Relaxed point defects in C15H16Mg12Br24 (P3)

Each is one defect in a periodic cell, named by the atoms that it adds and removes. Nearby atoms may have rearranged, and its site needn't be the most stable one. Unless it was free, the lattice is the bulk crystal's, which may come from another functional.

One interstitial C atom (Br72C46H48Mg36, charge -1, atomic moments summing to 0.5 μB), relaxed in r2SCAN+rVV10:
202
Lattice="9.9998 5.7734 0 0 11.5468 0 0 0 30.6063" pbc="T T T"
H 2.861 4.456 -0.001
H 4.675 6 -0.001
H 2.438 6.799 0.001
H 9.104 6.799 0.001
H 6.194 10.23 -0.001
H 1.342 11.773 -0.001
H 8.008 11.773 -0.002
H 5.77 12.572 0.001
H 9.528 16.003 -0.001
C 5.231 3.553 1.049
C 0.466 5.2 1.047
C 7.133 5.2 1.048
C 6.657 7.677 0.999
C 1.898 9.326 1.05
C 8.564 9.326 1.049
C 3.799 10.973 1.048
C 3.323 13.45 0.999
C 9.99 13.45 0.998
C 0.941 2.73 1.053
C 2.849 4.389 1.104
C 4.742 6.024 1.104
C 2.38 6.845 1.105
C 9.047 6.845 1.105
C 4.274 8.503 1.054
C 6.183 10.162 1.104
C 1.408 11.797 1.104
C 8.075 11.797 1.103
C 5.714 12.618 1.105
C 7.608 14.277 1.052
C 9.516 15.935 1.103
C 1.908 1.637 1.499
C 3.802 3.263 1.497
C 1.413 4.099 1.526
C 5.712 4.923 1.523
C 0.929 6.582 1.496
C 7.596 6.582 1.496
C 5.241 7.41 1.499
C 2.848 8.234 1.528
C 9.514 8.234 1.528
C 0.469 9.036 1.497
C 7.135 9.036 1.497
C 4.746 9.873 1.526
C 2.378 10.697 1.523
C 9.045 10.697 1.523
C 4.263 12.356 1.496
C 8.574 13.184 1.498
C 6.181 14.007 1.527
C 8.079 15.646 1.525
C 3.324 5.752 1.642
C 6.658 11.525 1.642
C 9.991 17.298 1.642
H 1.972 1.678 2.6
H 3.809 3.185 2.598
H 1.376 4.076 2.628
H 5.752 4.903 2.626
H 0.86 6.612 2.596
H 7.526 6.612 2.597
H 5.306 7.451 2.6
H 2.842 8.277 2.631
H 9.509 8.277 2.631
H 0.476 8.958 2.597
H 7.143 8.959 2.598
H 4.709 9.849 2.629
H 2.418 10.676 2.626
H 9.086 10.677 2.625
H 4.193 12.386 2.597
H 8.639 13.225 2.599
H 6.176 14.051 2.63
H 8.043 15.622 2.628
C 3.325 5.749 3.179
C 6.659 11.524 3.178
C 9.991 17.296 3.178
H 0.464 0.868 3.585
H 3.865 4.893 3.583
H 2.316 5.708 3.585
H 8.982 5.707 3.585
H 3.797 6.642 3.586
H 0.531 10.667 3.583
H 7.198 10.668 3.584
H 5.65 11.482 3.585
H 7.132 12.416 3.585
Br 2.203 3.712 5.988
Br 5.571 5.65 5.997
Br 2.193 7.597 6.001
Br 8.865 7.601 6.001
Br 5.539 9.485 5.982
Br 2.234 11.435 5.992
Br 8.903 11.429 5.995
Br 5.532 13.38 6.003
Br 8.865 15.259 5.994
Mg 3.33 5.654 7.483
Mg 6.657 7.576 7.514
Mg 3.326 9.507 7.502
Mg 9.993 9.505 7.508
Mg 6.658 11.433 7.48
Mg 3.329 13.356 7.518
Mg 9.988 13.357 7.523
Mg 6.659 15.278 7.533
Mg 9.99 17.2 7.484
Br 1.104 1.802 8.965
Br 4.429 3.741 8.972
Br 1.117 5.648 8.966
Br 7.783 5.657 8.97
Br 4.434 7.576 8.953
Br 1.107 9.517 8.959
Br 7.766 9.514 8.961
Br 4.449 11.424 8.957
Br 7.768 13.34 8.974
Br 5.574 5.593 12.182
Br 2.32 7.456 12.165
Br 8.962 7.465 12.19
Br 5.606 9.403 12.152
Br 2.311 11.326 12.184
Br 8.97 11.297 12.193
Br 5.599 13.207 12.243
Br 9.017 15.153 12.175
Br 2.338 3.6 12.263
Mg 6.666 7.422 13.585
Mg 0.075 7.516 13.579
Mg 3.408 9.389 13.638
Mg 0.045 11.24 13.597
Mg 6.689 11.355 13.621
Mg 0.079 3.606 13.719
Mg 3.503 5.55 13.677
Mg 3.499 13.221 13.699
Br 1.215 5.567 15.139
Br 1.218 9.38 15.125
Br 7.803 9.386 15.112
Br 1.189 1.657 15.153
Br 7.85 5.661 15.196
Br 4.504 7.515 15.186
Br 4.506 11.283 15.21
Br 7.955 13.078 15.26
Br 4.482 3.635 15.404
Mg 6.913 15.109 16.434
Br 9.554 16.288 17.977
C 8.002 15.128 18.338
Br 2.129 4.082 18.625
Br 5.438 5.988 18.557
Br 2.046 7.93 18.556
Br 8.836 8.085 18.622
Br 5.448 9.811 18.597
Br 8.718 11.73 18.591
Br 2.31 11.921 18.621
Br 5.36 13.551 18.607
Mg 9.479 13.984 19.69
Mg 6.618 3.962 19.986
Mg 6.577 7.907 20.025
Mg 3.19 9.833 20.02
Mg 0.025 0.43 20.077
Mg 3.161 6.039 20.05
Mg 9.922 9.966 20.136
Mg 6.543 11.704 20.135
Mg 3.254 2.218 20.177
Br 7.745 5.954 21.42
Br 0.883 9.854 21.391
Br 4.409 4.111 21.549
Br 4.339 7.922 21.527
Br 1.007 6.054 21.559
Br 7.664 9.806 21.61
Br 4.317 11.729 21.613
Br 7.628 13.617 21.622
Br 1.046 2.224 21.653
Br 2.207 4.025 24.817
Br 5.549 5.949 24.807
Br 2.208 7.88 24.807
Br 8.869 7.869 24.816
Br 5.534 9.793 24.822
Br 2.201 11.716 24.816
Br 8.873 11.712 24.817
Br 5.533 13.645 24.819
Br 8.871 15.568 24.805
Mg 3.32 2.1 26.29
Mg 6.654 4.022 26.286
Mg 9.984 5.943 26.284
Mg 3.322 5.952 26.277
Mg 6.654 7.871 26.29
Mg 3.317 9.796 26.294
Mg 9.986 9.798 26.292
Mg 6.654 11.72 26.284
Mg 9.989 13.644 26.276
Br 1.099 2.093 27.778
Br 4.431 4.032 27.781
Br 7.768 5.948 27.785
Br 1.105 5.955 27.78
Br 4.434 7.864 27.781
Br 1.092 9.8 27.783
Br 7.762 9.8 27.787
Br 4.434 11.726 27.786
Br 7.77 13.641 27.775
H 0.469 5.182 30.549
H 7.135 5.182 30.549
H 6.656 7.676 30.499
H 3.802 10.955 30.55
H 3.322 13.45 30.498
H 9.989 13.45 30.498
H 0.928 2.735 30.556
H 5.244 3.556 30.551
H 4.262 8.509 30.556
H 1.912 9.329 30.551
H 8.578 9.329 30.551
H 7.595 14.282 30.555

One interstitial H atom (Br72C45H49Mg36, charge +1), loosely relaxed in r2SCAN+rVV10:
202
Lattice="9.9998 5.7734 0 0 11.5468 0 0 0 30.6063" pbc="T T T"
C 9.035 6.884 0.782
C 1.453 11.816 0.804
C 9.517 15.918 0.797
C 0.962 2.764 0.889
C 7.119 5.208 0.879
C 0 7.674 0.897
C 6.656 7.7 0.906
C 1.926 9.322 0.884
C 0.001 11.538 0.891
C 3.347 13.467 0.929
C 5.237 3.561 1.01
C 0.477 5.216 0.997
C 4.292 8.516 1.009
C 8.568 9.351 0.953
C 3.822 10.987 0.977
C 7.612 14.278 0.955
C 2.865 4.404 1.064
C 4.748 6.038 1.059
C 2.394 6.852 1.054
C 6.192 10.18 1.081
C 8.083 11.807 1.071
C 5.727 12.629 1.084
C 1.896 1.647 1.323
C 7.618 6.58 1.299
C 9.539 8.233 1.328
C 0.49 9.062 1.299
C 2.366 10.702 1.347
C 8.094 15.678 1.332
C 0.942 6.601 1.443
C 7.152 9.043 1.436
C 8.589 13.204 1.429
C 3.808 3.274 1.465
C 1.422 4.106 1.454
C 5.729 4.938 1.452
C 5.258 7.419 1.454
C 2.855 8.25 1.452
C 4.751 9.885 1.495
C 9.059 10.703 1.476
C 4.266 12.367 1.456
C 6.198 14.026 1.487
C 3.336 5.766 1.612
C 6.671 11.538 1.631
H 1.865 1.595 2.426
H 7.679 6.592 2.399
H 9.534 8.15 2.43
H 0.455 9.092 2.399
H 2.287 10.736 2.448
H 8.156 15.719 2.432
H 0.864 6.654 2.543
H 7.187 8.943 2.534
H 8.663 13.282 2.527
H 3.802 3.192 2.566
H 1.363 4.032 2.554
H 5.828 4.937 2.552
H 5.341 7.458 2.555
H 2.807 8.335 2.551
H 4.695 9.872 2.597
H 9.097 10.658 2.579
H 4.169 12.391 2.555
H 6.225 14.085 2.589
H 0.04 0.279 2.751
C 3.335 5.771 3.151
C 6.68 11.538 3.17
H 3.957 4.977 3.564
H 2.333 5.633 3.563
H 3.708 6.711 3.559
H 7.188 10.664 3.579
H 5.672 11.539 3.588
H 7.185 12.414 3.579
H 0.243 10.42 3.839
C 9.888 17.213 3.767
H 8.83 5.725 4.011
H 0.468 0.56 4.418
Br 2.253 3.826 6.201
Br 5.623 5.772 6.199
Br 2.251 7.713 6.204
Br 5.589 9.607 6.208
Br 8.947 11.547 6.206
Br 5.59 13.484 6.207
Br 8.91 7.731 6.273
Br 2.299 11.537 6.262
Br 8.915 15.366 6.283
Mg 0.039 3.865 7.748
Mg 3.375 5.772 7.674
Mg 3.385 9.611 7.746
Mg 6.707 11.548 7.701
Mg 3.385 13.478 7.741
Mg 0.041 7.683 7.752
Mg 6.693 7.706 7.751
Mg 0.04 11.548 7.778
Mg 6.693 15.391 7.751
Br 1.158 1.932 9.208
Br 4.473 3.868 9.189
Br 1.17 5.774 9.192
Br 7.808 5.778 9.215
Br 4.474 7.68 9.191
Br 1.158 9.618 9.212
Br 7.807 9.644 9.204
Br 4.5 11.548 9.197
Br 7.806 13.456 9.204
Br 2.225 3.848 12.399
Br 5.557 5.771 12.398
Br 2.225 7.695 12.399
Br 8.891 7.697 12.398
Br 5.558 9.619 12.397
Br 2.226 11.545 12.398
Br 8.893 11.544 12.397
Br 5.557 13.47 12.397
Br 8.891 15.394 12.398
Mg 0.002 3.849 13.89
Mg 3.336 5.773 13.891
Mg 0.002 7.697 13.89
Mg 6.668 7.698 13.89
Mg 3.336 9.622 13.89
Mg 0.002 11.546 13.889
Mg 6.669 11.546 13.887
Mg 3.336 13.471 13.89
Mg 6.669 15.395 13.889
Br 1.114 1.925 15.37
Br 4.447 3.849 15.371
Br 1.113 5.774 15.371
Br 7.78 5.774 15.369
Br 4.447 7.7 15.37
Br 1.113 9.623 15.37
Br 7.78 9.624 15.37
Br 4.448 11.548 15.369
Br 7.78 13.472 15.369
Br 2.215 3.836 18.588
Br 5.548 5.76 18.588
Br 2.215 7.684 18.587
Br 8.882 7.685 18.587
Br 5.548 9.609 18.586
Br 2.215 11.534 18.586
Br 8.882 11.534 18.586
Br 5.548 13.458 18.586
Br 8.882 15.382 18.586
Mg 3.327 5.764 20.063
Mg 6.661 7.688 20.061
Mg 3.327 9.613 20.061
Mg 9.994 9.613 20.062
Mg 6.661 11.537 20.059
Mg 3.328 13.462 20.062
Mg 9.994 13.462 20.062
Mg 6.661 15.386 20.061
Mg 9.994 17.311 20.061
Br 1.107 1.919 21.561
Br 4.441 3.845 21.562
Br 1.107 5.768 21.562
Br 7.774 5.769 21.562
Br 4.441 7.694 21.562
Br 1.107 9.618 21.561
Br 7.773 9.618 21.56
Br 4.44 11.542 21.56
Br 7.773 13.467 21.559
Br 2.222 3.875 24.737
Br 5.558 5.801 24.737
Br 2.222 7.73 24.739
Br 8.887 7.732 24.725
Br 5.554 9.652 24.724
Br 2.23 11.573 24.727
Br 8.888 11.573 24.723
Br 5.557 13.499 24.724
Br 8.885 15.42 24.725
Mg 0.002 0.032 26.151
Mg 3.345 1.956 26.185
Mg 6.663 3.872 26.187
Mg 3.334 5.804 26.199
Mg 6.661 7.737 26.183
Mg 3.344 9.653 26.191
Mg 9.997 9.662 26.187
Mg 6.667 11.578 26.181
Mg 9.996 13.494 26.182
Br 1.11 1.944 27.7
Br 4.447 3.881 27.707
Br 1.113 5.808 27.706
Br 7.796 5.813 27.699
Br 4.449 7.731 27.708
Br 1.1 9.669 27.702
Br 7.775 9.657 27.699
Br 4.449 11.583 27.704
Br 7.782 13.501 27.699
H 8.964 6.989 30.278
H 1.587 11.828 30.3
H 9.462 15.809 30.291
H 0.984 2.837 30.395
H 7.043 5.177 30.385
H 6.6 7.744 30.408
H 1.992 9.281 30.39
H 9.989 13.384 30.398
H 3.406 13.489 30.43
H 5.234 3.554 30.511
H 0.474 5.213 30.499
H 4.297 8.527 30.511
H 8.544 9.417 30.457
H 3.887 10.977 30.481
H 7.561 14.23 30.459
H 2.895 4.482 30.566
H 4.663 6.021 30.561
H 2.456 6.79 30.557
H 6.196 10.268 30.583
H 7.997 11.774 30.574
H 5.787 12.577 30.587

One interstitial H atom (Br72C45H49Mg36, charge -1), loosely relaxed in r2SCAN+rVV10:
202
Lattice="9.9998 5.7734 0 0 11.5468 0 0 0 30.6063" pbc="T T T"
H 2.853 4.484 0.022
H 4.659 6.017 0.022
H 2.428 6.808 0.019
H 9.086 6.819 0.013
H 6.189 10.251 0.007
H 8.001 11.788 0.007
H 9.514 16.028 0.007
C 3.314 1.922 1
C 6.647 7.694 1.018
C 1.887 9.341 1.04
C 3.79 10.99 1.035
C 9.982 13.466 1.01
C 0.932 2.748 1.063
C 5.221 3.571 1.062
C 2.841 4.407 1.128
C 0.458 5.217 1.067
C 7.122 5.218 1.064
C 4.731 6.041 1.128
C 2.372 6.86 1.125
C 9.036 6.862 1.12
C 4.266 8.52 1.06
C 8.554 9.344 1.064
C 6.174 10.18 1.113
C 1.395 11.815 1.101
C 8.066 11.814 1.113
C 5.707 12.635 1.102
C 7.599 14.294 1.057
C 9.506 15.954 1.113
C 1.898 1.651 1.501
C 3.793 3.278 1.511
C 1.403 4.115 1.543
C 5.702 4.939 1.542
C 0.92 6.6 1.514
C 7.586 6.6 1.514
C 5.23 7.429 1.516
C 2.838 8.254 1.531
C 9.505 8.251 1.539
C 0.461 9.055 1.499
C 7.125 9.055 1.511
C 4.735 9.892 1.526
C 2.367 10.712 1.505
C 9.035 10.715 1.537
C 4.255 12.372 1.487
C 8.564 13.201 1.505
C 6.172 14.023 1.529
C 8.07 15.662 1.534
C 6.648 11.544 1.65
C 3.315 5.769 1.67
C 9.982 5.769 1.654
H 1.961 1.686 2.599
H 3.8 3.194 2.611
H 1.361 4.088 2.645
H 5.746 4.918 2.643
H 0.846 6.637 2.613
H 7.52 6.632 2.613
H 5.29 7.48 2.616
H 2.828 8.315 2.632
H 9.501 8.295 2.639
H 0.475 8.987 2.598
H 7.131 8.985 2.611
H 4.69 9.883 2.628
H 2.403 10.691 2.599
H 9.07 10.697 2.638
H 4.189 12.397 2.582
H 8.623 13.248 2.605
H 6.169 14.061 2.631
H 8.035 15.636 2.636
C 3.316 5.771 3.209
C 9.983 5.766 3.194
C 6.65 11.548 3.189
H 0.424 0.901 3.601
H 3.88 4.932 3.615
H 2.307 5.71 3.615
H 8.972 5.7 3.599
H 3.762 6.679 3.615
H 0.55 10.705 3.599
H 7.199 10.699 3.595
H 5.643 11.504 3.601
H 7.114 12.447 3.593
Br 3.156 11.529 5.007
Br 2.26 3.809 6.12
Br 5.666 5.778 6.128
Br 2.248 7.741 6.121
Br 5.75 9.518 6.089
Br 9.008 11.55 6.132
Br 5.731 13.587 6.094
Br 9.016 7.644 6.254
Br 9.009 15.46 6.258
Mg 3.057 13.069 7.133
Mg 3.079 9.997 7.168
H 1.81 11.535 7.328
Mg 6.702 11.554 7.49
Mg 0.057 3.843 7.68
Mg 3.473 5.787 7.678
Mg 0.05 7.713 7.687
Mg 6.704 7.708 7.68
Mg 6.696 15.401 7.686
Mg 0.095 11.547 7.924
Br 4.41 11.563 8.861
Br 4.511 3.875 9.106
Br 1.197 5.778 9.11
Br 4.498 7.735 9.077
Br 7.807 9.687 9.121
Br 7.801 13.423 9.127
Br 1.167 2.055 9.246
Br 7.804 5.787 9.214
Br 1.159 9.497 9.259
Br 5.56 5.779 12.344
Br 8.896 7.706 12.342
Br 5.559 9.627 12.325
Br 2.228 11.551 12.335
Br 8.905 11.553 12.338
Br 5.56 13.473 12.328
Br 8.894 15.396 12.341
Br 2.239 3.867 12.351
Br 2.241 7.691 12.355
Mg 0.008 0.008 13.797
Mg 3.343 1.931 13.791
Mg 0.014 3.859 13.803
Mg 6.673 3.857 13.793
Mg 3.349 5.78 13.816
Mg 0.014 7.704 13.804
Mg 6.674 7.704 13.793
Mg 3.343 9.628 13.792
Mg 6.674 11.553 13.786
Br 1.126 1.934 15.312
Br 4.464 3.853 15.317
Br 1.12 5.786 15.326
Br 7.79 5.786 15.31
Br 4.463 7.715 15.315
Br 1.125 9.637 15.31
Br 7.784 9.636 15.304
Br 4.456 11.555 15.303
Br 7.784 13.481 15.305
Br 2.22 3.846 18.533
Br 5.554 5.769 18.531
Br 2.219 7.693 18.533
Br 8.886 7.692 18.532
Br 5.551 9.618 18.534
Br 2.22 11.544 18.531
Br 8.886 11.544 18.534
Br 5.553 13.468 18.533
Br 8.884 15.392 18.531
Mg 3.331 1.923 20.006
Mg 6.664 3.847 20.005
Mg 3.332 5.772 20.005
Mg 9.998 5.772 20.005
Mg 6.664 7.697 20.005
Mg 3.331 9.621 20.007
Mg 9.997 9.62 20.005
Mg 6.664 11.545 20.006
Mg 9.997 13.471 20.004
Br 1.109 1.926 21.501
Br 4.443 3.852 21.5
Br 1.109 5.775 21.498
Br 7.775 5.776 21.497
Br 4.443 7.699 21.501
Br 1.109 9.625 21.499
Br 7.778 9.625 21.501
Br 4.444 11.55 21.502
Br 7.777 13.473 21.5
Br 2.219 3.85 24.772
Br 5.556 5.774 24.773
Br 2.221 7.701 24.771
Br 8.887 7.702 24.771
Br 5.552 9.622 24.77
Br 2.221 11.548 24.774
Br 8.89 11.546 24.774
Br 5.555 13.474 24.77
Br 8.885 15.394 24.77
Mg 0 0.006 26.26
Mg 3.333 1.929 26.265
Mg 0 3.852 26.271
Mg 6.666 3.852 26.27
Mg 3.333 5.78 26.263
Mg 0 7.702 26.265
Mg 6.666 7.702 26.265
Mg 3.333 9.626 26.269
Mg 6.666 11.552 26.261
Br 1.114 1.928 27.744
Br 4.439 3.861 27.743
Br 1.115 5.784 27.746
Br 7.783 5.785 27.745
Br 4.448 7.702 27.744
Br 1.106 9.635 27.741
Br 7.772 9.634 27.744
Br 4.45 11.557 27.741
Br 7.781 13.474 27.744
H 3.31 1.937 30.497
H 6.644 7.694 30.515
H 1.898 9.334 30.54
H 3.8 10.972 30.535
H 9.983 13.461 30.508
H 0.918 2.763 30.563
H 5.229 3.586 30.562
H 0.461 5.204 30.567
H 7.117 5.208 30.564
H 4.255 8.522 30.56
H 8.566 9.353 30.564
H 1.314 11.802 30.601
H 5.77 12.592 30.602
H 7.585 14.304 30.557

One interstitial Br atom (Br73C45H48Mg36, charge -1), loosely relaxed in r2SCAN+rVV10:
202
Lattice="9.9998 5.7734 0 0 11.5468 0 0 0 30.6063" pbc="T T T"
C 5.235 3.572 0.806
C 7.147 5.229 0.81
C 7.626 14.292 0.805
C 3.33 1.922 0.858
C 0.953 2.75 0.933
C 0.479 5.221 0.933
C 4.744 6.05 0.918
C 0.007 7.693 0.86
C 6.671 7.703 0.861
C 4.285 8.525 0.917
C 1.911 9.347 0.918
C 8.576 9.348 0.933
C 3.81 10.992 0.916
C 5.724 12.626 0.911
C 9.538 15.961 0.917
C 2.859 4.412 0.967
C 2.39 6.865 0.986
C 9.061 6.866 0.968
C 6.196 10.181 0.982
C 1.421 11.819 0.985
C 8.086 11.814 0.965
C 3.826 3.287 1.324
C 5.724 4.942 1.275
C 7.605 6.591 1.328
C 5.252 7.425 1.345
C 0.475 9.061 1.345
C 4.281 12.379 1.341
C 8.577 13.212 1.324
C 6.194 14.028 1.268
C 8.09 15.666 1.274
C 1.92 1.657 1.381
C 1.427 4.118 1.403
C 0.941 6.604 1.382
C 2.86 8.256 1.397
C 9.525 8.253 1.403
C 7.147 9.056 1.38
C 4.757 9.892 1.395
C 2.391 10.717 1.396
C 9.056 10.72 1.402
C 3.345 5.772 1.506
C 6.665 11.553 1.501
C 9.998 17.312 1.506
H 3.89 3.224 2.424
H 5.777 4.902 2.367
H 7.524 6.566 2.428
H 5.311 7.435 2.446
H 0.457 9.003 2.446
H 4.246 12.423 2.443
H 8.596 13.293 2.424
H 6.2 14.088 2.359
H 8.032 15.634 2.366
H 1.988 1.697 2.482
H 1.397 4.089 2.505
H 0.872 6.638 2.484
H 2.859 8.307 2.499
H 9.518 8.293 2.505
H 7.151 8.977 2.481
H 4.715 9.863 2.496
H 2.439 10.69 2.498
H 9.093 10.705 2.504
C 3.38 5.764 3.05
C 6.653 11.588 3.045
C 9.973 17.285 3.049
H 4.075 5.021 3.446
H 8.987 5.495 3.444
H 6.943 12.562 3.44
H 0.268 0.925 3.475
H 2.401 5.54 3.476
H 3.688 6.726 3.457
H 0.661 10.77 3.459
H 7.339 10.852 3.469
H 5.668 11.363 3.452
Br 6.659 15.355 4.395
Br 2.23 3.853 6.405
Br 8.89 7.718 6.435
Br 8.892 11.57 6.394
Br 5.34 13.127 6.413
Br 5.43 6.067 6.474
Br 2.234 7.714 6.481
Br 5.565 9.603 6.508
Br 2.2 11.555 6.517
Br 9.226 15.446 6.462
Mg 6.648 15.332 6.855
Mg 0.007 3.876 7.836
Mg 0.001 0.04 8.028
Mg 3.316 1.929 7.987
Mg 3.334 5.787 7.969
Mg 0.011 7.713 7.965
Mg 6.691 7.719 8.03
Mg 3.336 9.634 7.988
Mg 6.669 11.54 7.967
Br 7.724 13.566 9.23
Br 4.517 3.857 9.261
Br 1.111 1.994 9.432
Br 1.1 5.773 9.404
Br 7.795 5.805 9.38
Br 7.826 9.675 9.426
Br 4.428 7.735 9.507
Br 1.145 9.63 9.509
Br 4.437 11.535 9.504
Br 2.233 3.865 12.518
Br 5.559 5.78 12.519
Br 2.225 7.706 12.54
Br 8.892 7.71 12.522
Br 5.564 9.635 12.532
Br 2.227 11.563 12.533
Br 8.89 11.571 12.516
Br 5.562 13.487 12.514
Br 8.89 15.403 12.517
Mg 0.002 0.013 13.98
Mg 3.342 1.943 13.981
Mg 0.006 3.866 13.973
Mg 6.672 3.863 13.972
Mg 3.343 5.787 13.987
Mg 0.003 7.716 13.987
Mg 6.672 7.709 13.982
Mg 3.339 9.638 13.992
Mg 6.673 11.566 13.981
Br 1.12 1.946 15.479
Br 4.454 3.867 15.483
Br 1.116 5.79 15.482
Br 7.784 5.79 15.481
Br 4.456 7.718 15.49
Br 1.116 9.645 15.49
Br 7.789 9.645 15.481
Br 4.455 11.57 15.485
Br 7.781 13.493 15.484
Br 2.221 3.844 18.616
Br 5.554 5.771 18.616
Br 2.22 7.695 18.615
Br 8.887 7.695 18.615
Br 5.554 9.621 18.618
Br 2.221 11.545 18.617
Br 8.885 11.544 18.616
Br 5.552 13.468 18.619
Br 8.886 15.392 18.616
Mg 3.331 1.923 20.084
Mg 6.664 3.847 20.086
Mg 3.331 5.771 20.084
Mg 9.997 5.772 20.083
Mg 6.665 7.696 20.083
Mg 3.331 9.62 20.083
Mg 9.998 9.62 20.083
Mg 6.664 11.545 20.084
Mg 9.998 13.469 20.084
Br 1.11 1.923 21.569
Br 4.443 3.848 21.569
Br 1.109 5.773 21.568
Br 7.777 5.773 21.569
Br 4.443 7.699 21.567
Br 1.11 9.623 21.567
Br 7.777 9.623 21.567
Br 4.443 11.546 21.566
Br 7.776 13.47 21.568
Br 2.2 3.823 24.71
Br 5.541 5.751 24.707
Br 2.209 7.675 24.712
Br 8.878 7.678 24.711
Br 5.537 9.598 24.711
Br 2.209 11.519 24.713
Br 8.879 11.515 24.711
Br 5.537 13.444 24.703
Br 8.874 15.366 24.704
Mg 3.317 5.751 26.194
Mg 6.654 7.676 26.198
Mg 3.319 9.598 26.213
Mg 9.985 9.597 26.214
Mg 6.651 11.522 26.192
Mg 3.317 13.448 26.198
Mg 9.986 13.446 26.198
Mg 6.651 15.371 26.194
Mg 9.987 17.297 26.194
Br 1.101 1.897 27.677
Br 4.423 3.832 27.654
Br 1.101 5.757 27.675
Br 7.77 5.753 27.655
Br 4.434 7.669 27.671
Br 1.09 9.604 27.671
Br 7.757 9.605 27.676
Br 4.435 11.53 27.672
Br 7.763 13.441 27.653
H 5.203 3.57 30.307
H 7.16 5.256 30.312
H 7.649 14.266 30.307
H 3.304 1.909 30.356
H 0.944 2.753 30.434
H 0.483 5.206 30.435
H 4.631 6.063 30.422
H 0.033 7.674 30.358
H 6.674 7.727 30.359
H 4.267 8.538 30.419
H 1.937 9.353 30.42
H 8.587 9.353 30.434
H 3.805 10.964 30.418
H 5.768 12.515 30.414
H 9.611 16.051 30.42
H 2.85 4.492 30.468
H 2.436 6.817 30.486
H 9.139 6.83 30.469
H 6.213 10.238 30.482
H 1.361 11.799 30.485
H 8.022 11.761 30.465
